Relaxed point defects in TiSe4Li4 (Pnma)

Each is one defect in a periodic cell, named by the atoms that it adds and removes. Nearby atoms may have rearranged, and its site needn't be the most stable one. Unless it was free, the lattice is the bulk crystal's, which may come from another functional.

Se in place of one Li atom (Li31Se33Ti8, charge +2, atomic moments summing to 0.7 μB), loosely relaxed in r2SCAN+rVV10:
72
Lattice="0 8.3925 -6.4014 0 8.3925 6.4014 14.5686 0 0" pbc="T T T"
Li 12.065 8.474 -5.455
Se 2.016 8.32 -4.816
Se 9.639 8.574 -4.802
Se 13.582 10.494 -4.77
Se 4.374 8.176 -4.456
Li 8.752 6.384 -4.094
Ti 8.568 10.567 -4.072
Li 14.541 12.561 -3.173
Li 14.422 8.392 -3.039
Ti 6.107 6.224 -2.299
Li 6.025 10.539 -2.34
Li 9.851 4.295 -2.173
Li 9.841 8.427 -2.16
Se 4.698 8.304 -2.055
Li 9.818 12.704 -2.141
Se 1.008 6.279 -1.671
Se 8.462 10.516 -1.686
Se 12.278 4.274 -1.624
Se 12.255 8.293 -1.585
Se 5.015 12.696 -1.584
Se 12.259 12.662 -1.614
Se 1.283 2.139 -1.506
Se 5.048 4.283 -1.549
Se 8.311 6.384 -1.466
Se 1.196 10.46 -1.485
Se 8.321 14.727 -1.483
Li 13.346 2.086 -1.017
Li 2.556 4.319 -1.035
Li 2.35 8.283 -0.953
Li 2.555 12.6 -1.049
Ti 13.305 6.275 -0.883
Li 13.286 10.49 -0.903
Ti 13.314 14.67 -0.929
Li 7.462 0.151 -0.057
Li 7.354 12.47 -0.112
Li 7.431 4.202 -0.024
Li 7.456 8.407 0.248
Ti 1.246 2.185 0.848
Li 1.181 14.456 0.815
Ti 1.234 10.479 0.909
Li 12.014 4.103 1
Li 1.224 6.269 0.964
Li 12.058 8.462 1.026
Li 12.025 12.525 1.02
Se 6.333 2.223 1.484
Se 13.32 6.266 1.493
Se 13.35 14.705 1.461
Se 2.344 4.109 1.622
Se 9.589 4.192 1.627
Se 2.296 8.46 1.623
Se 9.625 8.525 1.635
Se 6.246 10.416 1.557
Se 2.34 12.461 1.623
Se 9.555 12.522 1.6
Se 13.542 10.498 1.692
Se 6.281 14.481 1.737
Se 6.032 6.445 1.763
Li 4.813 4.23 2.174
Li 4.764 12.399 2.203
Li 8.532 6.353 2.325
Ti 8.533 10.514 2.344
Li 4.678 8.531 2.38
Li 14.477 8.296 3.086
Li 14.542 12.624 3.17
Ti 6.054 6.332 4.155
Li 9.857 8.339 4.243
Li 6.071 10.443 4.229
Se 1.023 6.222 4.676
Se 12.302 8.296 4.748
Se 8.552 10.53 4.728
Se 4.974 8.3 5.032
Li 2.448 8.265 5.157

Se in place of one Li atom (Li31Se33Ti8, charge -2, atomic moments summing to 0.9 μB), loosely relaxed in r2SCAN+rVV10:
72
Lattice="0 8.3925 -6.4014 0 8.3925 6.4014 14.5686 0 0" pbc="T T T"
Li 5.068 8.34 -5.489
Li 12.13 8.519 -5.402
Se 2.371 8.556 -5.069
Se 9.68 8.467 -4.965
Se 13.559 10.552 -4.748
Li 8.43 6.332 -4.418
Ti 8.551 10.436 -4.265
Li 0.045 4.269 -3.222
Li 0.128 8.485 -3.239
Se 4.367 8.342 -2.694
Li 5.969 10.303 -2.518
Li 9.872 4.426 -2.39
Ti 5.914 6.321 -2.401
Li 9.861 8.255 -2.414
Li 9.791 12.509 -2.184
Se 8.452 10.335 -1.858
Se 8.288 6.322 -1.753
Se 5.048 4.204 -1.672
Se 12.3 4.373 -1.663
Se 1.07 6.386 -1.698
Se 12.29 8.376 -1.681
Se 12.286 12.739 -1.668
Se 1.203 2.267 -1.634
Se 5.028 12.493 -1.612
Se 1.243 10.507 -1.515
Se 8.384 14.534 -1.488
Li 2.615 4.377 -1.05
Li 2.584 12.678 -1.079
Li 13.33 2.17 -0.975
Li 13.335 10.558 -1.001
Ti 13.36 14.738 -0.955
Ti 13.357 6.378 -0.95
Li 2.598 8.351 -0.904
Se 5.188 7.679 -0.421
Li 7.389 4.256 -0.1
Li 7.666 8.396 -0.083
Li 7.219 12.513 0.072
Ti 1.267 2.19 0.773
Li 1.324 14.747 0.826
Li 1.268 6.361 0.93
Li 12.03 8.534 0.936
Ti 1.221 10.551 0.874
Li 12.086 4.175 0.966
Li 12.067 12.6 0.951
Se 6.326 2.178 1.325
Se 13.351 6.374 1.436
Se 13.424 14.735 1.434
Se 9.619 12.486 1.452
Se 2.307 12.553 1.548
Se 9.672 4.082 1.58
Se 2.356 4.198 1.567
Se 6.364 10.429 1.623
Se 13.496 10.564 1.614
Se 5.985 14.472 1.574
Se 9.658 8.429 1.688
Se 2.244 8.575 1.695
Se 6.21 6.121 1.847
Li 4.795 4.048 2.191
Li 4.813 8.37 2.169
Li 4.766 12.367 2.197
Ti 8.632 10.494 2.319
Li 8.649 6.233 2.378
Li 0.054 4.228 3.137
Li 14.482 8.462 3.108
Ti 6.097 6.176 4.225
Li 6.203 10.366 4.288
Li 9.725 8.317 4.515
Se 1.048 6.314 4.635
Se 4.922 8.231 4.724
Se 8.707 10.659 4.669
Se 12.3 8.356 4.758
Li 2.46 8.454 5.091

Se in place of one Ti atom (Li32Se33Ti7, charge +2), loosely relaxed in r2SCAN+rVV10:
72
Lattice="0 8.3925 -6.4014 0 8.3925 6.4014 14.5686 0 0" pbc="T T T"
Li 12.068 8.504 -5.446
Se 9.646 8.49 -4.827
Se 6.049 6.254 -4.739
Se 13.611 10.485 -4.518
Li 4.865 8.486 -4.399
Se 2.237 8.652 -4.398
Li 8.537 6.318 -4.183
Ti 8.566 10.493 -4.131
Li 14.39 4.524 -3.298
Li 14.534 8.442 -2.904
Li 14.542 12.535 -2.9
Ti 6.025 6.298 -2.355
Li 6.007 10.496 -2.36
Li 9.787 4.305 -2.235
Li 9.807 8.333 -2.194
Li 9.812 12.652 -2.194
Li 2.566 4.303 -1.9
Se 8.475 10.496 -1.751
Se 4.902 8.308 -1.731
Se 4.883 12.68 -1.745
Se 5.006 4.291 -1.562
Se 12.267 4.365 -1.61
Se 1.057 6.349 -1.573
Se 8.285 6.325 -1.568
Se 1.047 14.628 -1.567
Se 8.285 14.655 -1.566
Se 12.271 8.344 -1.513
Se 12.277 12.626 -1.517
Se 1.272 2.086 -1.358
Se 1.199 10.485 -1.184
Ti 13.334 6.333 -0.828
Li 2.573 8.339 -0.829
Li 2.563 12.638 -0.823
Ti 13.325 14.64 -0.826
Li 13.28 10.484 -0.714
Li 7.378 4.183 -0.073
Li 7.284 8.41 -0.035
Li 7.283 12.579 -0.029
Se 1.222 2.096 1.004
Li 12.072 4.08 0.959
Li 1.29 6.131 1
Li 1.275 14.838 1.004
Li 11.986 8.414 1.107
Li 11.986 12.55 1.104
Ti 1.209 10.485 1.158
Se 6.311 2.1 1.426
Se 13.35 6.233 1.549
Se 6.232 10.496 1.481
Se 13.337 14.742 1.549
Se 9.65 4.102 1.576
Se 9.554 8.477 1.554
Se 9.556 12.509 1.554
Se 6.054 6.339 1.655
Se 2.25 8.437 1.864
Se 13.5 10.486 1.921
Se 2.245 12.539 1.86
Se 2.246 3.926 2.015
Li 4.869 4.109 1.986
Li 8.538 6.273 2.218
Li 4.82 8.502 2.187
Li 4.816 12.486 2.191
Ti 8.52 10.494 2.269
Li 14.396 8.054 3.113
Ti 6.024 6.295 4.04
Li 6.062 10.496 4.136
Li 9.781 8.289 4.168
Li 2.572 8.267 4.501
Li 13.253 10.483 4.63
Se 8.547 10.495 4.654
Se 12.26 8.21 4.79
Se 5.01 8.307 4.837
Li 7.376 8.409 6.33

Se in place of one Ti atom (Li32Se33Ti7, charge +4), relaxed in r2SCAN+rVV10:
72
Lattice="0 8.3925 -6.4014 0 8.3925 6.4014 14.5686 0 0" pbc="T T T"
Li 4.853 8.349 -5.386
Li 12.095 8.535 -5.296
Se 9.614 8.51 -4.884
Se 13.352 6.363 -4.694
Li 8.499 6.348 -4.308
Se 13.786 10.489 -4.348
Ti 8.49 10.497 -4.231
Se 2.769 8.382 -3.919
Li 14.332 4.495 -3.148
Li 0.123 8.434 -2.672
Li 5.827 10.499 -2.693
Li 0.129 12.517 -2.661
Ti 5.888 6.307 -2.57
Li 9.855 4.401 -2.292
Se 4.427 8.349 -2.174
Li 9.848 8.409 -2.248
Se 4.433 12.645 -2.161
Li 9.852 12.583 -2.246
Li 2.513 4.209 -1.831
Se 8.259 10.497 -1.847
Se 8.099 6.448 -1.712
Se 5.001 4.3 -1.635
Se 12.247 4.369 -1.465
Se 12.312 8.317 -1.451
Se 12.315 12.647 -1.445
Se 1.106 2.07 -1.258
Se 1.09 6.256 -1.323
Se 1.084 14.703 -1.335
Se 1.234 10.481 -1.065
Ti 13.347 6.31 -0.67
Ti 13.344 14.658 -0.67
Li 2.457 8.275 -0.554
Li 13.268 10.481 -0.641
Li 2.454 12.687 -0.557
Li 7.561 4.12 -0.283
Li 7.499 8.531 -0.032
Li 7.503 12.462 -0.037
Li 4.858 4.252 1.006
Se 1.318 2.095 1.061
Li 12.091 4.045 1.103
Se 6.29 2.105 1.209
Li 12.033 8.417 1.174
Li 12.035 12.554 1.18
Li 1.301 6.182 1.302
Ti 1.152 10.481 1.286
Li 1.308 14.782 1.282
Se 6.291 10.497 1.423
Se 9.614 4.091 1.519
Se 6.006 6.522 1.501
Se 9.585 8.47 1.514
Se 9.585 12.53 1.518
Se 5.994 14.467 1.496
Se 13.339 6.223 1.708
Se 2.214 8.458 2.003
Se 13.44 10.483 2.01
Se 2.209 12.506 2.005
Li 8.509 6.255 2.099
Li 4.741 8.646 2.166
Ti 8.576 10.499 2.231
Li 4.736 12.342 2.165
Se 2.791 4.202 2.479
Li 14.33 8.083 3.257
Ti 5.897 6.29 3.836
Li 9.852 8.205 4.106
Li 6.147 10.498 4.123
Li 2.524 8.34 4.561
Se 8.651 10.5 4.603
Se 8.109 6.154 4.695
Li 13.124 10.481 4.702
Se 5.009 8.299 4.769
Se 12.239 8.203 4.938
Li 7.563 8.485 6.116

Se in place of one Ti atom (Li32Se33Ti7, charge -2), relaxed in r2SCAN+rVV10:
72
Lattice="0 8.3925 -6.4014 0 8.3925 6.4014 14.5686 0 0" pbc="T T T"
Li 7.251 8.378 -6.39
Li 11.964 8.615 -5.329
Se 9.455 8.467 -4.846
Se 6.087 6.246 -4.665
Se 2.343 8.081 -4.636
Se 13.15 10.487 -4.327
Li 4.716 8.399 -4.208
Li 8.55 6.247 -4.117
Ti 8.452 10.492 -4.114
Li 14.565 8.472 -3.536
Ti 6.073 6.285 -2.285
Li 9.755 8.325 -2.24
Li 5.985 10.494 -2.245
Li 9.762 12.655 -2.242
Li 9.946 4.222 -2.135
Li 13.123 10.481 -1.762
Se 0.957 6.228 -1.66
Se 8.47 10.493 -1.725
Se 5 4.3 -1.558
Se 12.117 8.113 -1.583
Se 1.169 10.482 -1.622
Se 12.124 12.855 -1.584
Se 12.387 4.039 -1.518
Se 8.344 6.268 -1.517
Se 5.014 8.278 -1.548
Se 5.01 12.707 -1.546
Se 8.346 14.709 -1.519
Li 2.443 8.306 -1.225
Li 2.436 12.67 -1.241
Ti 13.255 6.162 -0.895
Ti 13.252 14.818 -0.898
Li 2.561 4.402 -0.825
Li 13.99 2.092 -0.286
Li 7.248 4.213 0.015
Li 7.279 8.378 0.045
Li 7.281 12.604 0.043
Ti 1.151 10.487 0.75
Se 2.121 2.088 0.77
Li 1.099 6.41 0.916
Li 1.096 14.566 0.904
Li 12.091 8.458 0.955
Li 12.101 12.519 0.956
Li 11.968 3.969 1.071
Se 13.219 6.235 1.486
Se 2.271 8.523 1.48
Se 2.263 12.455 1.485
Se 13.221 14.752 1.486
Se 6.167 2.102 1.555
Se 9.46 4.121 1.553
Se 9.602 8.506 1.612
Se 6.235 10.494 1.561
Se 13.5 10.485 1.635
Se 9.611 12.475 1.615
Se 6.084 6.337 1.735
Se 2.322 4.486 1.787
Li 4.703 4.192 2.196
Li 4.671 8.462 2.211
Li 4.664 12.523 2.213
Li 8.548 6.338 2.281
Ti 8.517 10.492 2.334
Li 14.539 4.122 2.879
Li 0.083 8.636 3.363
Li 0.092 12.341 3.369
Ti 6.074 6.302 4.115
Li 6.012 10.495 4.165
Li 9.94 8.366 4.264
Se 0.956 6.362 4.733
Se 1.634 10.489 4.7
Se 8.495 10.494 4.715
Se 5.009 8.292 4.841
Se 12.378 8.552 4.882
Li 2.569 8.183 5.56

Se in place of one Ti atom (Li32Se33Ti7, charge -4), loosely relaxed in r2SCAN+rVV10:
72
Lattice="0 8.3925 -6.4014 0 8.3925 6.4014 14.5686 0 0" pbc="T T T"
Li 7.257 8.369 -6.324
Li 11.971 8.572 -5.445
Se 9.527 8.42 -4.787
Se 6.087 6.247 -4.601
Se 2.849 10.19 -4.649
Se 13.274 10.392 -4.555
Se 2.345 7.814 -4.209
Li 8.54 6.24 -4.061
Li 4.71 8.482 -4.147
Ti 8.605 10.484 -4.062
Li 0.822 11.452 -4.052
Li 14.418 8.299 -3.418
Li 0.066 3.94 -3.007
Li 6.043 10.468 -2.261
Ti 6.051 6.272 -2.221
Li 9.775 8.28 -2.164
Li 9.868 4.205 -2.125
Li 9.738 12.683 -2.142
Li 13.139 10.617 -2.041
Li 2.351 12.83 -1.786
Se 8.522 10.477 -1.674
Se 12.111 12.891 -1.673
Se 12.164 8.246 -1.642
Se 1.077 10.518 -1.622
Se 12.236 4.145 -1.475
Se 4.946 4.317 -1.478
Se 0.872 6.116 -1.542
Se 8.34 6.24 -1.471
Se 5.073 8.292 -1.48
Se 5.079 12.66 -1.504
Se 8.335 14.733 -1.453
Li 2.369 8.279 -1.442
Ti 13.249 14.877 -0.995
Ti 13.193 6.232 -0.859
Li 13.766 2.128 -0.591
Li 2.436 3.864 -0.397
Li 7.29 4.2 0.072
Li 7.232 8.342 0.134
Li 7.214 12.618 0.127
Ti 1.153 10.588 0.741
Li 12.069 12.549 0.836
Li 1.078 14.628 0.819
Li 12.092 8.614 0.885
Li 1.063 6.426 1.001
Li 12.12 4.06 1.21
Se 2.278 8.585 1.326
Se 2.324 12.563 1.283
Se 13.183 14.751 1.408
Se 6.374 2.098 1.549
Se 13.147 6.397 1.5
Se 9.563 4.137 1.624
Se 9.558 8.518 1.623
Se 6.165 10.474 1.638
Se 13.463 10.601 1.583
Se 9.557 12.459 1.632
Se 6.135 6.322 1.798
Se 2.541 4.787 1.957
Li 4.793 4.068 2.244
Li 4.539 8.357 2.297
Li 4.566 12.548 2.31
Li 8.578 6.325 2.354
Ti 8.45 10.486 2.359
Li 0.145 8.821 3.329
Ti 6.051 6.297 4.174
Li 5.921 10.46 4.249
Li 9.854 8.362 4.262
Se 1.339 10.591 4.601
Se 8.443 10.483 4.738
Se 0.953 6.659 4.785
Se 12.249 8.56 4.791
Se 4.907 8.235 4.933
Li 2.319 8.83 5.992

Se in place of one Ti atom (Li32Se33Ti7, charge +1, atomic moments summing to 0.6 μB), loosely relaxed in r2SCAN+rVV10:
72
Lattice="0 8.3925 -6.4014 0 8.3925 6.4014 14.5686 0 0" pbc="T T T"
Li 12.089 8.54 -5.428
Se 9.632 8.493 -4.837
Se 6.049 6.294 -4.714
Se 13.55 10.483 -4.46
Se 2.218 8.576 -4.394
Li 4.797 8.498 -4.321
Li 8.535 6.319 -4.178
Ti 8.557 10.493 -4.131
Li 14.418 4.476 -3.285
Li 14.536 8.451 -2.948
Li 14.538 12.522 -2.945
Ti 6.043 6.311 -2.327
Li 6.032 10.497 -2.327
Li 9.795 4.294 -2.231
Li 9.82 8.33 -2.207
Li 9.823 12.654 -2.206
Li 2.547 4.26 -1.921
Se 8.505 10.494 -1.752
Se 5.005 4.299 -1.566
Se 12.259 4.355 -1.605
Se 1.036 6.331 -1.584
Se 8.318 6.313 -1.559
Se 4.973 8.317 -1.631
Se 4.967 12.673 -1.634
Se 1.034 14.644 -1.581
Se 8.317 14.668 -1.559
Se 1.258 2.088 -1.541
Se 12.265 8.337 -1.514
Se 12.269 12.632 -1.516
Se 1.213 10.484 -1.198
Li 2.574 8.325 -0.882
Li 2.57 12.648 -0.88
Ti 13.326 6.326 -0.832
Ti 13.322 14.647 -0.831
Li 13.296 10.483 -0.744
Li 7.353 4.186 -0.055
Li 7.278 8.401 -0.039
Li 7.277 12.587 -0.037
Se 1.219 2.095 0.988
Li 12.094 4.042 0.978
Li 1.276 6.128 0.979
Li 1.267 14.844 0.982
Li 11.99 8.425 1.1
Ti 1.236 10.484 1.147
Li 11.991 12.544 1.097
Se 6.292 2.102 1.463
Se 13.333 6.253 1.539
Se 6.23 10.495 1.507
Se 13.324 14.724 1.543
Se 9.637 4.099 1.566
Se 9.546 8.481 1.558
Se 9.549 12.505 1.558
Se 6.053 6.297 1.687
Se 2.271 8.415 1.797
Se 2.266 12.558 1.797
Se 13.503 10.485 1.87
Se 2.216 4.008 2.021
Li 4.793 4.099 2.075
Li 8.538 6.271 2.223
Li 4.819 8.473 2.184
Li 4.813 12.515 2.187
Ti 8.51 10.494 2.276
Li 14.423 8.104 3.123
Ti 6.044 6.28 4.072
Li 6.047 10.495 4.147
Li 9.789 8.3 4.171
Li 2.554 8.313 4.483
Se 8.536 10.496 4.66
Li 13.297 10.485 4.655
Se 12.252 8.225 4.794
Se 5.012 8.294 4.833
Li 7.352 8.408 6.347

Se in place of one Ti atom (Li32Se33Ti7, charge +3, atomic moments summing to 0.6 μB), loosely relaxed in r2SCAN+rVV10:
72
Lattice="0 8.3925 -6.4014 0 8.3925 6.4014 14.5686 0 0" pbc="T T T"
Li 4.833 8.359 -5.37
Li 12.13 8.551 -5.279
Se 9.626 8.512 -4.872
Se 13.368 6.36 -4.69
Se 13.727 10.482 -4.354
Li 8.501 6.348 -4.294
Ti 8.499 10.497 -4.218
Se 2.745 8.561 -3.972
Li 14.357 4.482 -3.13
Li 0.087 8.454 -2.72
Li 5.793 10.498 -2.668
Li 0.093 12.502 -2.711
Ti 5.899 6.295 -2.564
Li 9.85 4.402 -2.28
Se 4.455 8.3 -2.159
Li 9.846 8.406 -2.231
Li 9.849 12.584 -2.229
Se 4.456 12.693 -2.151
Li 2.497 4.198 -1.846
Se 8.26 10.497 -1.836
Se 8.116 6.439 -1.701
Se 8.123 14.553 -1.697
Se 4.993 4.288 -1.635
Se 12.24 4.37 -1.459
Se 1.077 6.263 -1.358
Se 12.301 8.312 -1.421
Se 12.304 12.651 -1.42
Se 1.073 14.7 -1.359
Se 1.12 2.077 -1.323
Se 1.216 10.482 -1.06
Ti 13.348 6.307 -0.667
Ti 13.345 14.659 -0.666
Li 2.446 8.273 -0.601
Li 13.267 10.481 -0.644
Li 2.443 12.692 -0.599
Li 7.549 4.132 -0.265
Li 7.477 8.511 -0.021
Li 7.481 12.479 -0.024
Se 1.255 2.095 1.012
Li 4.833 4.241 1.024
Li 12.132 4.026 1.123
Se 6.305 2.105 1.217
Li 12.049 8.407 1.187
Li 12.049 12.56 1.19
Li 1.349 6.092 1.29
Ti 1.167 10.483 1.283
Li 1.349 14.875 1.282
Se 6.294 10.495 1.438
Se 9.629 4.089 1.532
Se 6.014 6.512 1.498
Se 9.593 8.468 1.526
Se 9.592 12.528 1.526
Se 6.005 14.474 1.494
Se 13.367 6.222 1.71
Se 2.219 8.439 1.965
Se 13.456 10.482 2.007
Se 2.214 12.529 1.968
Li 8.509 6.253 2.113
Li 4.736 8.632 2.16
Ti 8.581 10.498 2.243
Li 4.732 12.355 2.159
Se 2.759 4.029 2.438
Li 14.357 8.095 3.276
Ti 5.905 6.302 3.842
Li 9.847 8.203 4.121
Li 6.144 10.498 4.125
Li 2.506 8.358 4.549
Se 8.651 10.5 4.616
Li 13.156 10.482 4.735
Se 5.002 8.311 4.769
Se 12.235 8.203 4.943
Li 7.549 8.475 6.133

Se in place of one Ti atom (Li32Se33Ti7, charge -3, atomic moments summing to 0.6 μB), loosely relaxed in r2SCAN+rVV10:
72
Lattice="0 8.3925 -6.4014 0 8.3925 6.4014 14.5686 0 0" pbc="T T T"
Li 7.234 8.377 -6.313
Li 11.925 8.553 -5.451
Se 2.547 10.207 -4.946
Se 9.487 8.441 -4.8
Se 6.077 6.278 -4.621
Se 13.161 10.387 -4.493
Se 2.306 7.834 -4.373
Li 4.656 8.487 -4.198
Li 8.533 6.252 -4.067
Ti 8.54 10.494 -4.068
Li 14.4 8.313 -3.501
Li 0.16 3.918 -2.928
Ti 6.051 6.308 -2.24
Li 9.797 8.304 -2.184
Li 6.036 10.491 -2.229
Li 9.728 12.681 -2.168
Li 9.894 4.228 -2.109
Li 13.157 10.587 -1.981
Li 2.41 12.806 -1.865
Se 8.51 10.483 -1.68
Se 12.184 8.217 -1.593
Se 1.155 10.527 -1.628
Se 12.095 12.853 -1.618
Se 1.448 2.139 -1.547
Se 12.295 4.128 -1.483
Se 4.962 4.334 -1.508
Se 0.927 6.163 -1.539
Se 8.338 6.276 -1.476
Se 5.022 8.317 -1.507
Se 5.053 12.689 -1.508
Se 8.339 14.738 -1.459
Li 2.387 8.296 -1.309
Ti 13.226 14.834 -0.976
Ti 13.226 6.215 -0.84
Li 2.463 4.218 -0.6
Li 13.745 2.092 -0.502
Li 7.278 4.211 0.044
Li 7.253 8.378 0.105
Li 7.24 12.628 0.118
Ti 1.177 10.577 0.753
Li 1.027 14.509 0.831
Li 12.121 8.578 0.947
Li 12.083 12.517 0.904
Li 1.07 6.436 1.048
Li 12.052 4.045 1.178
Se 2.276 8.594 1.425
Se 13.162 14.748 1.418
Se 13.169 6.338 1.516
Se 2.296 12.51 1.484
Se 6.28 2.103 1.574
Se 9.513 4.14 1.607
Se 9.584 8.537 1.633
Se 6.194 10.495 1.617
Se 9.576 12.481 1.643
Se 13.533 10.571 1.671
Se 6.133 6.359 1.789
Se 2.532 4.704 1.88
Li 4.823 4.149 2.217
Li 8.583 6.351 2.341
Li 4.609 8.422 2.268
Li 4.642 12.557 2.271
Li 0.653 3.166 2.365
Ti 8.474 10.504 2.369
Li 0.19 8.776 3.413
Ti 6.063 6.311 4.166
Li 5.945 10.487 4.234
Li 9.865 8.38 4.275
Se 8.453 10.505 4.749
Se 0.94 6.529 4.771
Se 12.283 8.535 4.796
Se 4.934 8.264 4.909
Li 2.428 8.424 5.785

Li in place of one Se atom (Li33Se31Ti8, charge +1), loosely relaxed in r2SCAN+rVV10:
72
Lattice="0 8.3925 -6.4014 0 8.3925 6.4014 14.5686 0 0" pbc="T T T"
Li 12.007 8.431 -5.392
Se 9.556 8.523 -4.854
Se 5.991 6.289 -4.798
Li 4.658 8.521 -4.609
Se 13.531 10.359 -4.58
Li 8.495 6.338 -4.231
Ti 8.486 10.525 -4.141
Li 14.463 4.374 -3.252
Li 14.38 8.235 -3.081
Li 0.031 12.471 -3.085
Li 3.109 6.148 -3.015
Ti 6.017 6.333 -2.419
Li 5.926 10.448 -2.362
Li 9.836 4.339 -2.205
Li 9.816 8.367 -2.229
Li 9.814 12.646 -2.194
Se 4.682 8.24 -1.93
Se 8.422 10.491 -1.758
Se 4.812 4.387 -1.748
Se 8.26 6.36 -1.585
Se 12.272 12.643 -1.583
Se 5.015 12.707 -1.617
Se 8.356 14.712 -1.557
Se 12.295 4.275 -1.515
Se 1.068 6.297 -1.514
Se 12.26 8.259 -1.511
Se 1.263 1.932 -1.368
Se 1.267 10.54 -1.338
Li 2.566 12.75 -0.998
Li 13.349 2.065 -0.852
Li 13.337 10.468 -0.868
Ti 13.314 14.672 -0.914
Li 2.445 4.113 -0.803
Ti 13.325 6.27 -0.77
Li 2.455 8.374 -0.797
Li 7.304 12.574 -0.091
Li 7.307 4.292 0.012
Li 7.37 8.408 0.02
Li 1.286 15.083 0.784
Ti 1.225 1.971 1.017
Ti 1.265 10.626 1.032
Li 12.031 12.549 1.02
Li 12.055 8.483 1.105
Li 12.068 4.061 1.155
Li 1.303 6.248 1.199
Se 6.229 2.159 1.421
Se 6.252 10.478 1.454
Se 13.407 14.724 1.481
Se 9.579 4.129 1.568
Se 13.337 6.289 1.593
Se 9.594 8.538 1.57
Se 9.574 12.547 1.558
Se 2.25 12.75 1.632
Se 6.079 6.334 1.673
Se 2.334 3.97 1.765
Se 2.31 8.575 1.763
Se 13.556 10.563 1.752
Li 4.77 12.457 1.999
Li 4.787 4.166 2.178
Li 8.575 6.333 2.245
Li 4.821 8.494 2.18
Ti 8.523 10.54 2.274
Li 14.445 8.432 3.242
Ti 6.088 6.316 4.071
Li 5.999 10.567 4.104
Li 9.809 8.382 4.196
Li 2.594 8.278 4.435
Se 1.011 6.291 4.68
Se 8.486 10.57 4.655
Se 5.043 8.328 4.83
Se 12.247 8.296 4.807
Li 7.363 8.5 6.289

Li in place of one Se atom (Li33Se31Ti8, charge +3), loosely relaxed in r2SCAN+rVV10:
72
Lattice="0 8.3925 -6.4014 0 8.3925 6.4014 14.5686 0 0" pbc="T T T"
Li 11.936 8.443 -5.474
Se 9.543 8.468 -4.884
Se 13.455 10.476 -4.785
Se 2.229 8.565 -4.723
Li 4.828 8.347 -4.625
Li 8.491 6.29 -4.207
Ti 8.532 10.5 -4.181
Li 14.323 8.24 -3.356
Li 14.343 4.585 -3.215
Li 3.432 10.483 -3.104
Ti 6 6.389 -2.386
Li 9.869 8.33 -2.265
Li 6.21 10.489 -2.348
Li 9.869 12.673 -2.268
Li 9.748 4.31 -2.205
Se 4.881 8.455 -1.868
Se 4.894 12.531 -1.869
Se 8.588 10.502 -1.791
Se 12.24 4.414 -1.65
Se 1.156 2.093 -1.596
Se 8.246 6.384 -1.59
Se 1.023 14.568 -1.571
Se 8.241 14.616 -1.598
Se 1.04 6.4 -1.548
Se 12.34 8.421 -1.544
Se 12.337 12.527 -1.538
Se 4.9 4.47 -1.429
Li 2.427 4.286 -1.283
Li 13.12 2.084 -1.169
Ti 13.316 6.374 -0.842
Ti 13.304 14.582 -0.842
Li 13.496 10.473 -0.725
Li 3.255 13.669 -0.483
Li 3.361 7.19 -0.431
Li 7.372 4.23 -0.108
Li 7.29 8.505 -0.032
Li 7.292 12.495 -0.034
Ti 1.119 2.084 0.859
Li 11.933 4.115 0.916
Li 1.107 6.222 1.077
Li 11.911 8.477 1.078
Li 11.923 12.47 1.094
Li 1.111 14.747 1.06
Se 6.228 2.104 1.462
Se 9.541 4.142 1.517
Se 13.217 6.264 1.541
Se 13.228 14.692 1.543
Se 9.489 8.52 1.579
Se 6.13 10.506 1.587
Se 9.497 12.481 1.581
Se 2.226 3.999 1.686
Se 5.97 6.468 1.656
Se 2.259 8.416 1.72
Se 2.243 12.544 1.717
Se 5.99 14.523 1.654
Li 4.827 4.243 1.797
Se 13.572 10.465 1.834
Li 8.477 6.317 2.186
Ti 1.298 10.477 2.294
Ti 8.421 10.503 2.343
Li 4.728 8.559 2.383
Li 4.714 12.451 2.379
Li 14.315 4.32 3.043
Li 14.309 7.991 3.175
Ti 5.991 6.219 4.022
Li 9.738 8.298 4.191
Li 5.953 10.507 4.342
Se 8.466 10.504 4.729
Se 12.222 8.151 4.76
Se 4.912 8.152 4.971
Li 2.433 8.282 5.065
Li 7.377 8.381 6.29

Li in place of one Se atom (Li33Se31Ti8, charge +2, atomic moments summing to 0.9 μB), loosely relaxed in r2SCAN+rVV10:
72
Lattice="0 8.3925 -6.4014 0 8.3925 6.4014 14.5686 0 0" pbc="T T T"
Li 11.957 8.48 -5.472
Se 9.539 8.473 -4.882
Se 13.44 10.48 -4.779
Se 2.236 8.542 -4.721
Li 4.797 8.33 -4.634
Li 8.505 6.289 -4.202
Ti 8.516 10.501 -4.179
Li 14.318 8.284 -3.379
Li 14.34 4.531 -3.234
Li 3.371 10.481 -3.176
Ti 6.009 6.386 -2.38
Li 6.185 10.49 -2.354
Li 9.883 8.34 -2.261
Li 9.885 12.661 -2.264
Li 9.765 4.303 -2.21
Se 4.89 8.445 -1.855
Se 4.9 12.543 -1.856
Se 8.567 10.501 -1.791
Se 12.231 4.406 -1.639
Se 8.259 6.382 -1.587
Se 1.003 14.581 -1.573
Se 8.256 14.616 -1.593
Se 1.022 6.387 -1.549
Se 12.335 8.431 -1.54
Se 12.331 12.519 -1.533
Se 4.914 4.467 -1.43
Li 2.421 4.277 -1.261
Li 13.176 2.084 -1.143
Ti 13.301 6.375 -0.843
Ti 13.287 14.582 -0.841
Li 13.51 10.473 -0.666
Li 3.179 13.601 -0.485
Li 3.313 7.214 -0.424
Li 7.369 4.23 -0.106
Li 7.279 8.496 -0.03
Li 7.284 12.504 -0.031
Ti 1.145 2.084 0.812
Li 11.955 4.084 0.917
Li 1.092 6.213 1.077
Li 11.952 8.531 1.096
Li 11.963 12.421 1.112
Li 1.097 14.76 1.062
Se 6.216 2.105 1.463
Se 9.539 4.135 1.519
Se 13.2 6.268 1.543
Se 13.21 14.693 1.546
Se 9.491 8.524 1.574
Se 6.129 10.508 1.59
Se 9.501 12.476 1.575
Se 2.232 4.027 1.682
Se 5.996 6.462 1.662
Se 2.283 8.338 1.719
Se 2.259 12.624 1.727
Se 6.014 14.529 1.66
Li 4.795 4.26 1.795
Se 13.547 10.469 1.847
Li 8.493 6.316 2.193
Ti 1.383 10.471 2.28
Ti 8.42 10.503 2.335
Li 4.705 8.543 2.375
Li 4.687 12.471 2.374
Li 14.308 4.285 3.018
Li 14.307 8.047 3.161
Ti 6.001 6.226 4.03
Li 9.754 8.305 4.187
Li 5.947 10.511 4.328
Se 8.46 10.505 4.721
Se 12.212 8.159 4.772
Se 1.193 10.477 4.779
Se 4.933 8.163 4.967
Li 2.435 8.28 5.075
Li 7.375 8.383 6.29
